Relaxed point defects in Al4As2Se3 (Imm2)

Each is one defect in a periodic cell, named by the atoms that it adds and removes. Nearby atoms may have rearranged, and its site needn't be the most stable one. Unless it was free, the lattice is the bulk crystal's, which may come from another functional.

One Se vacancy (Al28As14Se20), relaxed in r2SCAN:
62
Lattice="-5.9017 -9.8414 2.8281 -9.8362 -9.8414 14.1403 -17.7052 -9.8414 -2.8281" pbc="T T T"
As -19.677 -13.744 -1.4
Al -19.703 -15.787 -0.019
Al -11.816 -7.95 0.004
Al -15.731 -11.247 0.059
As -17.705 -15.782 1.391
As -21.641 -16.089 1.452
Se -17.715 -11.712 1.531
Se -13.742 -11.711 1.531
Se -9.844 -7.937 1.475
Al -21.636 -13.968 2.776
Al -17.696 -13.774 2.791
Al -13.764 -13.77 2.806
Al -5.88 -5.959 2.809
Al -25.552 -21.589 2.873
Al -21.628 -18.277 2.881
As -19.677 -13.759 4.221
As -15.735 -13.721 4.245
As -7.867 -5.983 4.238
Se -19.639 -17.806 4.34
As -11.794 -13.751 4.26
Se -7.658 -9.862 4.335
Se -11.717 -9.844 4.344
Se -23.607 -17.808 4.355
Al -19.672 -15.76 5.631
Al -23.59 -15.749 5.628
Al -15.747 -15.741 5.635
Al -15.732 -11.702 5.655
Al -11.793 -11.739 5.685
Al -7.841 -7.975 5.697
Se -25.603 -19.693 7.092
Se -21.586 -19.659 7.128
As -21.629 -15.764 7.089
As -17.712 -15.778 7.09
Se -13.774 -11.742 7.148
Se -9.829 -11.883 7.155
Se -9.826 -7.946 7.155
Al -13.775 -13.792 8.443
Al -25.6 -21.572 8.45
Al -25.582 -17.82 8.46
Al -21.628 -17.782 8.495
Al -17.697 -17.789 8.513
Al -17.738 -13.728 8.467
Se -27.556 -21.568 9.943
Se -23.627 -21.569 9.93
Se -23.615 -17.801 9.947
As -15.744 -13.709 9.886
As -11.797 -13.75 9.872
Se -19.671 -17.638 9.979
Al -27.524 -23.574 11.311
Al -15.732 -15.732 11.272
Al -19.675 -15.558 11.263
Al -11.809 -11.72 11.282
Se -17.809 -19.682 12.746
As -17.71 -15.769 12.704
As -13.765 -15.795 12.717
As -25.576 -23.277 12.773
Se -21.875 -19.679 12.787
Al -17.737 -17.801 14.109
Al -13.77 -13.777 14.113
Al -21.659 -21.553 14.165
Se -19.664 -21.584 15.611
Se -15.759 -17.799 15.579
